Relaxed structures: Hf6C

In Hf6C, a fraction x of the Hf atoms was replaced by Zr. Every composition used one cell of 7 atoms with 6 of these sites, and the atoms and the lattice relaxed.

Hf6C (P-31m), relaxed in BEEF-vdW (VASP):
{"group": "P-31m", "cell": {"a": 5.599, "c": 5.212}, "sites": [["C", "1a", 0, 0, 0], ["Hf", "6k", 0, 0.3269, 0.2547]]}

Hf5ZrC (Cm), relaxed in PBEsol (our DFT code):
{"group": "Cm", "cell": {"a": 5.57, "b": 9.593, "c": 5.161, "beta": 90.13}, "sites": [["C", "2a", 0.4997, 0.5, 0.9987], ["Hf", "2a", 0.3257, 0, 0.7464], ["Hf", "4b", 0.1623, 0.1638, 0.2533], ["Hf", "4b", 0.3391, 0.335, 0.7456], ["Zr", "2a", 0.1718, 0.5, 0.257]]}

Hf3Zr3C (P1), relaxed in PBEsol (our DFT code):
7
Lattice="5.6132 -0.0154 0.0105 -2.82 4.8253 0.0005 0.0098 0.0061 5.1754" pbc="T T T"
C 0.002 0 0.008
Zr 1.838 0.014 1.324
Hf -0.894 1.586 1.301
Hf 1.886 3.231 1.313
Hf 0.903 1.587 3.875
Zr 3.702 3.217 3.868
Zr 0.972 4.813 3.87

Hf3Zr3C (P1), relaxed in BEEF-vdW (VASP):
7
Lattice="5.6764 -0.0165 0.0117 -2.8525 4.8775 0.0004 0.0109 0.0067 5.2383" pbc="T T T"
C 0.001 0.001 0.009
Zr 1.859 0.016 1.34
Hf -0.901 1.601 1.316
Hf 1.91 3.268 1.329
Hf 0.911 1.601 3.924
Zr 3.742 3.251 3.916
Zr 0.983 4.865 3.918

Hf3Zr3C (P1), relaxed in r2SCAN+SOC (our DFT code):
7
Lattice="5.6846 -0.0201 0.0136 -2.8598 4.8758 0 0.0127 0.0073 5.231" pbc="T T T"
C 0.001 0.001 0.009
Zr 1.858 0.019 1.341
Hf -0.894 1.601 1.314
Hf 1.915 3.265 1.325
Hf 0.906 1.6 3.922
Zr 3.738 3.244 3.912
Zr 0.988 4.858 3.911

Hf3Zr3C (P1), relaxed in HSE06 (our DFT code):
7
Lattice="5.6903 -0.0136 0.0084 -2.8569 4.8952 0.0009 0.008 0.0055 5.2336" pbc="T T T"
C -2.855 4.893 0.006
Zr 1.85 0.015 1.333
Hf -0.903 1.598 1.312
Hf 1.918 3.289 1.322
Hf 0.911 1.599 3.925
Zr 3.749 3.278 3.915
Zr 0.997 4.886 3.916

HfZr5C (Cm), relaxed in PBEsol (our DFT code):
{"group": "Cm", "cell": {"a": 5.606, "b": 9.771, "c": 5.188, "beta": 90.17}, "sites": [["C", "2a", 0.0001, 0, 0.0015], ["Hf", "2a", 0.3256, 0, 0.25], ["Zr", "2a", 0.172, 0.5, 0.7471], ["Zr", "4b", 0.1656, 0.162, 0.7481], ["Zr", "4b", 0.3355, 0.3369, 0.2526]]}

Zr6C (P-31m), relaxed in BEEF-vdW (VASP):
{"group": "P-31m", "cell": {"a": 5.704, "c": 5.261}, "sites": [["C", "1a", 0, 0, 0], ["Zr", "6k", 0, 0.326, 0.2515]]}
